Relaxed structures from a DFT study of P on N's site at the threading edge (a-type) dislocation in GaN (P63mc)

They can include metastable forms and reference structures, such as a clean host or a free molecule. Learned potentials proposed many of the starting structures, and made any amorphous part.

The defect in the dipole's cell (Ga340N339P, charge +2), relaxed in r2SCAN:
680
Lattice="27.1054 0 -0.0001 1.511 27.6512 -0.0001 0 0 10.3674" pbc="T T T"
Ga 16.184 1.62 -0.001
Ga 19.52 1.557 0
Ga 22.859 1.603 0
Ga 12.808 1.784 0.001
Ga 26.248 1.753 0.001
Ga 2.557 1.935 0.001
Ga 9.419 1.953 0.001
Ga 5.993 2.115 0.001
Ga 4.131 4.714 0.011
Ga 7.853 4.737 0.012
Ga 17.972 9.797 0
Ga 21.077 9.759 0
Ga 24.173 9.834 0.001
Ga 14.907 9.939 0
Ga 27.202 10.034 0.002
Ga 11.895 10.134 0.002
Ga 3.008 10.388 0.001
Ga 8.978 10.436 0.001
Ga 5.992 10.627 0
Ga 19.521 12.523 0.003
Ga 22.591 12.538 0.003
Ga 16.492 12.678 0.001
Ga 25.602 12.744 0
Ga 13.502 12.898 0
Ga 10.531 13.132 0.001
Ga 4.453 13.284 0.002
Ga 7.522 13.308 0.003
Ga 21.055 15.21 0.001
Ga 18.041 15.386 0.002
Ga 24.049 15.427 0.003
Ga 15.08 15.665 0.002
Ga 26.996 15.76 0
Ga 12.083 15.868 0.002
Ga 2.903 15.98 0.002
Ga 9.053 16.025 0.003
Ga 5.975 16.067 0.002
Ga 19.634 17.968 0.045
Ga 22.491 18.02 0.024
Ga 16.737 18.422 0.007
Ga 25.371 18.472 0.005
Ga 13.699 18.61 0.006
Ga 1.294 18.687 0.004
Ga 4.389 18.802 0.002
Ga 7.513 18.823 0.002
Ga 10.626 18.754 0.003
Ga 23.412 21.165 0.017
Ga 15.52 21.311 0.003
Ga 26.574 21.348 0.003
Ga 2.682 21.497 0.001
Ga 9.116 21.549 0
Ga 12.323 21.458 0.001
Ga 5.902 21.564 0
Ga 21.02 23.712 0.018
Ga 24.564 23.934 0.008
Ga 17.467 23.984 0.007
Ga 14.12 24.098 0.003
Ga 27.962 24.113 0.002
Ga 4.203 24.25 0
Ga 10.8 24.236 0.001
Ga 7.506 24.29 0
Ga 19.338 26.507 0.001
Ga 22.72 26.499 0.002
Ga 15.915 26.697 0.004
Ga 26.145 26.672 0.003
Ga 2.447 26.848 0.002
Ga 12.541 26.852 0.002
Ga 5.835 26.995 0.001
Ga 9.171 26.996 0.001
Ga 18.631 21.312 0.072
N 5.208 7.797 1.936
N 6.785 7.811 1.937
N 17.976 9.807 1.945
N 21.08 9.768 1.944
N 24.177 9.847 1.944
N 14.903 9.951 1.947
N 27.218 10.046 1.944
N 11.874 10.147 1.946
N 3.038 10.376 1.927
N 8.942 10.424 1.927
N 5.989 10.656 1.912
N 19.527 12.545 1.937
N 22.579 12.564 1.936
N 16.502 12.695 1.941
N 25.587 12.765 1.939
N 13.51 12.917 1.945
N 1.438 13.066 1.937
N 10.535 13.141 1.939
N 4.44 13.298 1.932
N 7.529 13.321 1.933
N 21.042 15.264 1.919
N 18.043 15.408 1.932
N 24.027 15.46 1.934
N 15.087 15.686 1.946
N 26.977 15.78 1.941
N 12.091 15.884 1.944
N 2.888 15.993 1.94
N 9.061 16.037 1.941
N 5.973 16.074 1.94
N 22.486 18.1 1.921
N 16.694 18.441 1.942
N 25.366 18.494 1.942
N 13.684 18.627 1.947
N 1.289 18.698 1.944
N 4.387 18.806 1.945
N 7.513 18.826 1.946
N 10.625 18.763 1.946
N 23.471 21.166 1.95
N 19.52 1.53 1.964
N 16.188 1.59 1.965
N 22.857 1.571 1.965
N 26.25 1.724 1.965
N 12.809 1.755 1.965
N 2.56 1.91 1.968
N 9.415 1.931 1.968
N 5.992 2.091 1.977
N 17.88 4.277 1.959
N 21.164 4.26 1.959
N 24.474 4.33 1.961
N 14.581 4.373 1.961
N 0.733 4.492 1.966
N 11.235 4.541 1.967
N 4.17 4.707 1.979
N 7.812 4.731 1.98
N 19.524 7.003 1.952
N 22.737 7.023 1.952
N 16.319 7.071 1.953
N 25.962 7.137 1.954
N 13.112 7.213 1.955
N 2.103 7.357 1.952
N 9.881 7.418 1.953
N 19.564 18.052 1.953
N 18.55 21.179 1.99
N 15.474 21.309 1.953
N 26.591 21.344 1.956
N 2.686 21.488 1.953
N 9.113 21.543 1.953
N 12.308 21.456 1.953
N 5.902 21.556 1.953
N 21.024 23.636 1.988
N 17.493 23.906 1.972
N 24.559 23.898 1.971
N 14.125 24.074 1.963
N 27.96 24.084 1.962
N 4.201 24.228 1.96
N 10.803 24.218 1.961
N 7.506 24.274 1.96
N 19.345 26.463 1.972
N 22.713 26.458 1.973
N 26.14 26.635 1.967
N 15.927 26.651 1.968
N 2.444 26.815 1.964
N 12.546 26.824 1.965
N 5.83 26.971 1.967
N 9.176 26.974 1.967
Ga 19.883 19.907 2.435
Ga 22.155 19.922 2.48
Ga 17.847 0.679 2.592
Ga 21.191 0.673 2.592
Ga 14.464 0.839 2.595
Ga 24.584 0.823 2.594
Ga 0.887 0.999 2.595
Ga 11.079 1.01 2.595
Ga 4.306 1.169 2.594
Ga 7.678 1.173 2.594
Ga 16.215 3.44 2.592
Ga 19.519 3.38 2.592
Ga 22.829 3.419 2.592
Ga 12.879 3.593 2.595
Ga 26.182 3.559 2.594
Ga 2.478 3.742 2.602
Ga 9.499 3.766 2.602
Ga 5.993 3.96 2.609
Ga 17.907 6.119 2.591
Ga 21.135 6.101 2.591
Ga 14.683 6.216 2.592
Ga 24.374 6.169 2.592
Ga 0.526 6.323 2.595
Ga 11.45 6.377 2.595
Ga 3.798 6.51 2.608
Ga 8.195 6.537 2.609
Ga 19.519 8.839 2.593
Ga 16.4 8.911 2.594
Ga 22.652 8.858 2.594
Ga 25.761 8.971 2.596
Ga 13.322 9.056 2.596
Ga 1.701 9.183 2.602
Ga 10.295 9.252 2.602
Ga 4.608 9.574 2.61
Ga 7.385 9.594 2.61
Ga 17.977 11.636 2.594
Ga 21.06 11.593 2.593
Ga 24.138 11.675 2.594
Ga 14.942 11.792 2.594
Ga 27.157 11.889 2.594
Ga 11.948 12.001 2.594
Ga 3.009 12.205 2.596
Ga 8.978 12.254 2.597
Ga 5.991 12.423 2.6
Ga 19.509 14.356 2.592
Ga 22.584 14.374 2.592
Ga 16.491 14.523 2.594
Ga 25.593 14.595 2.592
Ga 13.524 14.766 2.592
Ga 1.444 14.899 2.592
Ga 10.532 14.976 2.593
Ga 4.45 15.107 2.596
Ga 7.511 15.13 2.596
Ga 21.043 17.046 2.587
Ga 18.027 17.216 2.6
Ga 24.031 17.273 2.596
Ga 15.123 17.532 2.593
Ga 26.948 17.616 2.593
Ga 12.113 17.722 2.593
Ga 2.869 17.817 2.594
Ga 5.957 17.897 2.593
Ga 9.054 17.863 2.593
Ga 16.944 20.261 2.609
Ga 25.103 20.309 2.601
Ga 1.132 20.521 2.591
Ga 13.842 20.459 2.592
Ga 4.315 20.633 2.59
Ga 10.686 20.594 2.59
Ga 7.506 20.656 2.59
Ga 22.909 22.938 2.595
Ga 19.143 22.954 2.612
Ga 15.745 23.133 2.589
Ga 26.326 23.162 2.588
Ga 2.568 23.316 2.589
Ga 12.424 23.287 2.59
Ga 5.866 23.389 2.59
Ga 9.141 23.377 2.59
Ga 21.028 25.554 2.593
Ga 17.585 25.741 2.598
Ga 24.473 25.734 2.595
Ga 14.195 25.908 2.593
Ga 27.888 25.915 2.593
Ga 4.168 26.065 2.592
Ga 7.504 26.114 2.592
Ga 10.831 26.058 2.592
N 17.91 6.125 4.544
N 21.129 6.109 4.544
N 14.705 6.217 4.544
N 24.353 6.176 4.544
N 0.456 6.32 4.543
N 11.526 6.369 4.544
N 3.572 6.492 4.53
N 8.429 6.515 4.53
N 19.516 8.836 4.537
N 16.4 8.902 4.537
N 22.647 8.855 4.537
N 13.337 9.041 4.538
N 25.748 8.961 4.536
N 1.67 9.162 4.536
N 10.329 9.225 4.538
N 4.543 9.539 4.511
N 7.453 9.558 4.512
N 17.967 11.623 4.532
N 21.059 11.585 4.531
N 24.148 11.663 4.531
N 14.935 11.778 4.536
N 27.166 11.874 4.534
N 11.941 11.979 4.537
N 3.009 12.192 4.526
N 8.979 12.238 4.527
N 5.992 12.377 4.517
N 19.5 14.338 4.523
N 22.594 14.356 4.523
N 16.489 14.518 4.533
N 25.598 14.589 4.53
N 13.517 14.747 4.537
N 1.45 14.887 4.531
N 10.524 14.961 4.534
N 4.457 15.086 4.529
N 7.503 15.108 4.529
N 21.048 16.992 4.497
N 18.063 17.228 4.523
N 23.997 17.281 4.523
N 15.145 17.519 4.54
N 26.926 17.609 4.536
N 12.12 17.711 4.54
N 2.86 17.807 4.536
N 5.952 17.889 4.536
N 9.051 17.852 4.537
N 20.233 19.853 4.507
N 21.812 19.864 4.511
N 28.183 20.521 4.548
N 4.297 20.636 4.545
N 10.701 20.593 4.546
N 7.504 20.658 4.545
N 17.843 0.7 4.56
N 21.194 0.697 4.559
N 14.464 0.861 4.557
N 24.584 0.851 4.557
N 0.888 1.031 4.559
N 11.078 1.035 4.559
N 4.312 1.207 4.564
N 7.672 1.208 4.564
N 19.518 3.395 4.552
N 22.829 3.439 4.552
N 16.214 3.456 4.553
N 12.882 3.609 4.554
N 26.179 3.583 4.554
N 2.474 3.766 4.564
N 9.506 3.785 4.565
N 5.994 4.028 4.581
N 17.114 20.247 4.555
N 24.939 20.302 4.555
N 13.899 20.455 4.551
N 19.199 22.959 4.571
N 22.857 22.956 4.567
N 15.774 23.135 4.558
N 26.299 23.173 4.556
N 2.557 23.333 4.552
N 12.434 23.298 4.554
N 5.863 23.404 4.551
N 9.143 23.39 4.551
N 21.028 25.579 4.57
N 17.594 25.752 4.563
N 24.466 25.754 4.562
N 14.199 25.927 4.558
N 27.883 25.942 4.557
N 4.17 26.094 4.557
N 7.504 26.137 4.556
N 10.829 26.082 4.557
Ga 4.883 7.719 5.099
Ga 7.115 7.738 5.101
Ga 19.641 18.071 5.127
Ga 18.825 21.129 5.134
Ga 16.185 1.616 5.184
Ga 19.519 1.554 5.183
Ga 22.859 1.601 5.184
Ga 12.813 1.775 5.184
Ga 26.247 1.751 5.184
Ga 2.555 1.931 5.186
Ga 9.422 1.948 5.186
Ga 5.993 2.116 5.185
Ga 17.88 4.291 5.181
Ga 21.161 4.277 5.181
Ga 24.464 4.348 5.181
Ga 14.59 4.386 5.18
Ga 0.71 4.502 5.18
Ga 11.26 4.546 5.179
Ga 4.123 4.725 5.19
Ga 7.862 4.747 5.19
Ga 19.522 7.007 5.181
Ga 22.72 7.028 5.181
Ga 16.332 7.072 5.18
Ga 25.912 7.138 5.18
Ga 13.165 7.21 5.179
Ga 1.946 7.348 5.186
Ga 10.043 7.405 5.186
Ga 17.973 9.798 5.184
Ga 21.075 9.761 5.184
Ga 24.168 9.839 5.185
Ga 14.91 9.941 5.184
Ga 27.196 10.039 5.185
Ga 11.898 10.134 5.185
Ga 3.009 10.38 5.183
Ga 8.975 10.425 5.184
Ga 5.991 10.588 5.173
Ga 19.52 12.528 5.185
Ga 22.584 12.548 5.185
Ga 16.495 12.684 5.184
Ga 25.593 12.755 5.183
Ga 13.503 12.898 5.184
Ga 1.446 13.058 5.183
Ga 10.531 13.131 5.185
Ga 4.453 13.275 5.185
Ga 7.519 13.298 5.185
Ga 21.041 15.231 5.186
Ga 18.05 15.403 5.188
Ga 24.024 15.451 5.182
Ga 15.079 15.664 5.185
Ga 26.985 15.765 5.184
Ga 12.082 15.868 5.186
Ga 2.898 15.978 5.185
Ga 9.051 16.023 5.186
Ga 5.972 16.064 5.185
Ga 22.417 18.102 5.163
Ga 16.725 18.414 5.198
Ga 25.336 18.474 5.191
Ga 13.698 18.61 5.189
Ga 1.276 18.686 5.187
Ga 4.382 18.801 5.186
Ga 7.51 18.822 5.186
Ga 10.625 18.753 5.187
Ga 23.213 21.136 5.17
Ga 15.56 21.297 5.187
Ga 26.512 21.34 5.179
Ga 2.662 21.494 5.183
Ga 9.117 21.547 5.184
Ga 12.332 21.455 5.185
Ga 5.895 21.562 5.183
Ga 21.029 23.707 5.198
Ga 17.507 23.914 5.192
Ga 24.55 23.918 5.191
Ga 14.132 24.087 5.185
Ga 27.953 24.105 5.185
Ga 4.199 24.246 5.184
Ga 10.803 24.233 5.184
Ga 7.505 24.288 5.184
Ga 19.34 26.499 5.186
Ga 22.718 26.497 5.185
Ga 15.928 26.674 5.187
Ga 26.141 26.666 5.187
Ga 2.444 26.843 5.185
Ga 12.545 26.845 5.185
Ga 5.834 26.993 5.184
Ga 9.172 26.994 5.184
N 19.59 18.076 7.047
N 19.52 1.529 7.148
N 16.188 1.589 7.15
N 22.856 1.571 7.149
N 26.25 1.723 7.149
N 12.809 1.754 7.149
N 17.879 4.276 7.143
N 21.164 4.26 7.142
N 24.474 4.33 7.144
N 14.582 4.373 7.145
N 0.733 4.49 7.148
N 11.235 4.54 7.149
N 19.524 7.003 7.136
N 22.737 7.022 7.136
N 16.319 7.071 7.137
N 25.962 7.136 7.139
N 13.114 7.214 7.14
N 2.104 7.355 7.145
N 9.88 7.415 7.146
N 17.976 9.808 7.129
N 21.08 9.768 7.127
N 24.176 9.847 7.127
N 14.904 9.953 7.131
N 27.217 10.046 7.128
N 11.875 10.148 7.131
N 3.038 10.377 7.114
N 8.942 10.425 7.114
N 5.989 10.659 7.091
N 19.528 12.546 7.12
N 22.579 12.565 7.119
N 16.505 12.701 7.125
N 25.586 12.766 7.122
N 13.511 12.919 7.129
N 1.438 13.067 7.122
N 10.536 13.141 7.124
N 4.439 13.3 7.115
N 7.53 13.322 7.116
N 21.042 15.264 7.106
N 18.054 15.422 7.12
N 24.025 15.459 7.114
N 15.09 15.69 7.13
N 26.975 15.782 7.125
N 12.093 15.885 7.128
N 2.887 15.994 7.123
N 9.063 16.038 7.124
N 5.973 16.075 7.124
N 22.477 18.096 7.089
N 16.707 18.448 7.138
N 25.361 18.495 7.128
N 13.692 18.626 7.131
N 1.287 18.698 7.127
N 4.386 18.806 7.128
N 7.514 18.826 7.129
N 10.628 18.763 7.13
N 18.615 21.165 7.073
N 23.432 21.165 7.113
N 15.495 21.311 7.138
N 26.587 21.349 7.127
N 2.685 21.489 7.134
N 9.116 21.543 7.136
N 12.316 21.455 7.137
N 5.903 21.556 7.136
N 14.126 24.073 7.145
N 27.96 24.084 7.145
N 4.201 24.227 7.144
N 10.804 24.218 7.144
N 7.507 24.274 7.144
N 15.928 26.648 7.149
N 2.444 26.816 7.148
N 12.546 26.824 7.148
N 2.561 1.911 7.153
N 9.415 1.932 7.154
N 5.992 2.091 7.161
N 4.169 4.709 7.161
N 7.813 4.732 7.162
N 5.214 7.799 7.151
N 6.779 7.812 7.151
N 21.026 23.631 7.179
N 17.496 23.896 7.153
N 24.556 23.892 7.156
N 19.346 26.461 7.157
N 22.712 26.457 7.156
N 26.14 26.633 7.15
N 5.831 26.971 7.151
N 9.176 26.973 7.151
Ga 19.87 19.879 7.577
Ga 22.245 19.862 7.73
Ga 17.847 0.679 7.776
Ga 21.19 0.672 7.776
Ga 14.464 0.838 7.776
Ga 24.584 0.822 7.777
Ga 0.887 1 7.778
Ga 11.079 1.011 7.778
Ga 4.306 1.17 7.777
Ga 7.678 1.174 7.777
Ga 16.215 3.44 7.775
Ga 19.519 3.379 7.775
Ga 22.829 3.419 7.775
Ga 12.878 3.593 7.776
Ga 26.183 3.559 7.777
Ga 2.481 3.747 7.781
Ga 9.496 3.771 7.781
Ga 5.994 3.962 7.783
Ga 17.907 6.119 7.775
Ga 21.135 6.101 7.775
Ga 14.683 6.216 7.775
Ga 24.375 6.169 7.775
Ga 0.53 6.323 7.772
Ga 11.447 6.377 7.771
Ga 3.825 6.526 7.773
Ga 8.169 6.552 7.774
Ga 19.519 8.839 7.777
Ga 16.4 8.911 7.778
Ga 22.652 8.858 7.777
Ga 25.761 8.971 7.779
Ga 13.323 9.057 7.779
Ga 1.702 9.181 7.781
Ga 10.293 9.25 7.781
Ga 4.612 9.559 7.763
Ga 7.38 9.579 7.762
Ga 17.977 11.636 7.777
Ga 21.06 11.592 7.776
Ga 24.138 11.675 7.777
Ga 14.945 11.795 7.777
Ga 27.158 11.889 7.776
Ga 11.949 12.002 7.777
Ga 3.01 12.204 7.775
Ga 8.977 12.252 7.775
Ga 5.991 12.422 7.774
Ga 19.51 14.354 7.776
Ga 22.585 14.373 7.775
Ga 16.497 14.531 7.775
Ga 25.593 14.594 7.773
Ga 13.527 14.769 7.776
Ga 1.444 14.9 7.775
Ga 10.533 14.976 7.776
Ga 4.45 15.108 7.777
Ga 7.512 15.131 7.777
Ga 21.033 17.045 7.759
Ga 18.057 17.237 7.766
Ga 24.034 17.264 7.771
Ga 15.132 17.535 7.781
Ga 26.949 17.617 7.777
Ga 12.118 17.723 7.776
Ga 2.868 17.818 7.776
Ga 5.957 17.898 7.776
Ga 9.056 17.863 7.776
Ga 16.982 20.279 7.767
Ga 25.114 20.316 7.769
Ga 1.132 20.523 7.77
Ga 13.853 20.459 7.77
Ga 4.315 20.634 7.772
Ga 10.69 20.594 7.773
Ga 7.507 20.656 7.773
Ga 19.136 22.941 7.778
Ga 22.907 22.942 7.788
Ga 15.745 23.137 7.772
Ga 26.328 23.165 7.774
Ga 2.568 23.317 7.772
Ga 12.425 23.287 7.772
Ga 5.867 23.389 7.773
Ga 9.142 23.377 7.773
Ga 21.027 25.551 7.778
Ga 17.585 25.739 7.773
Ga 24.472 25.732 7.775
Ga 14.195 25.908 7.775
Ga 27.888 25.916 7.776
Ga 4.169 26.065 7.775
Ga 7.504 26.114 7.775
Ga 10.831 26.058 7.775
N 17.844 0.706 9.743
N 21.195 0.699 9.743
N 14.457 0.877 9.739
N 24.586 0.855 9.74
N 0.89 1.036 9.742
N 11.075 1.042 9.742
N 4.313 1.209 9.748
N 7.671 1.211 9.748
N 19.518 3.397 9.736
N 22.83 3.441 9.736
N 16.213 3.46 9.736
N 12.878 3.616 9.737
N 26.182 3.585 9.737
N 2.48 3.775 9.747
N 9.499 3.795 9.747
N 17.909 6.126 9.728
N 21.13 6.11 9.728
N 14.7 6.219 9.728
N 24.358 6.176 9.728
N 0.468 6.317 9.724
N 11.512 6.368 9.725
N 3.632 6.501 9.718
N 8.366 6.526 9.719
N 19.516 8.836 9.721
N 16.398 8.902 9.721
N 22.65 8.854 9.72
N 13.331 9.04 9.721
N 25.756 8.958 9.719
N 1.685 9.16 9.719
N 10.318 9.226 9.721
N 4.567 9.556 9.689
N 7.433 9.578 9.689
N 17.967 11.622 9.716
N 21.061 11.582 9.715
N 24.154 11.656 9.714
N 14.932 11.775 9.718
N 27.175 11.867 9.716
N 11.939 11.978 9.721
N 3.018 12.19 9.708
N 8.975 12.239 9.709
N 5.993 12.394 9.696
N 19.503 14.334 9.707
N 22.61 14.344 9.705
N 16.483 14.511 9.713
N 25.617 14.573 9.711
N 13.517 14.748 9.721
N 1.46 14.882 9.714
N 10.524 14.96 9.717
N 4.46 15.09 9.711
N 7.506 15.113 9.712
N 21.077 16.978 9.679
N 18.068 17.213 9.698
N 24.053 17.247 9.697
N 15.152 17.524 9.725
N 26.952 17.602 9.718
N 12.122 17.71 9.723
N 2.872 17.807 9.719
N 5.957 17.89 9.719
N 9.054 17.853 9.721
N 22.169 19.838 9.727
N 17.091 20.282 9.732
N 25.056 20.308 9.724
N 13.884 20.455 9.73
N 28.222 20.522 9.727
N 4.31 20.637 9.727
N 10.698 20.593 9.729
N 7.507 20.659 9.727
N 19.126 23.055 9.748
N 15.757 23.151 9.744
N 26.314 23.179 9.742
N 2.563 23.336 9.736
N 12.428 23.301 9.737
N 5.865 23.406 9.734
N 9.142 23.391 9.735
N 17.575 25.8 9.739
N 24.471 25.763 9.742
N 14.193 25.937 9.741
N 27.887 25.948 9.74
N 4.172 26.097 9.74
N 7.504 26.139 9.74
N 10.827 26.085 9.741
N 5.994 4.032 9.762
P 20.453 20.031 9.828
N 22.881 22.947 9.758
N 21.031 25.581 9.754
Ga 17.88 4.292 10.365
Ga 21.162 4.278 10.365
Ga 24.465 4.348 10.365
Ga 14.588 4.388 10.364
Ga 0.712 4.5 10.366
Ga 11.256 4.546 10.366
Ga 19.522 7.007 10.365
Ga 22.723 7.027 10.364
Ga 16.33 7.072 10.364
Ga 25.917 7.136 10.364
Ga 13.16 7.21 10.363
Ga 1.948 7.344 10.365
Ga 10.042 7.404 10.366
Ga 4.8 7.804 10.357
Ga 7.197 7.827 10.358
Ga 1.45 13.056 10.366
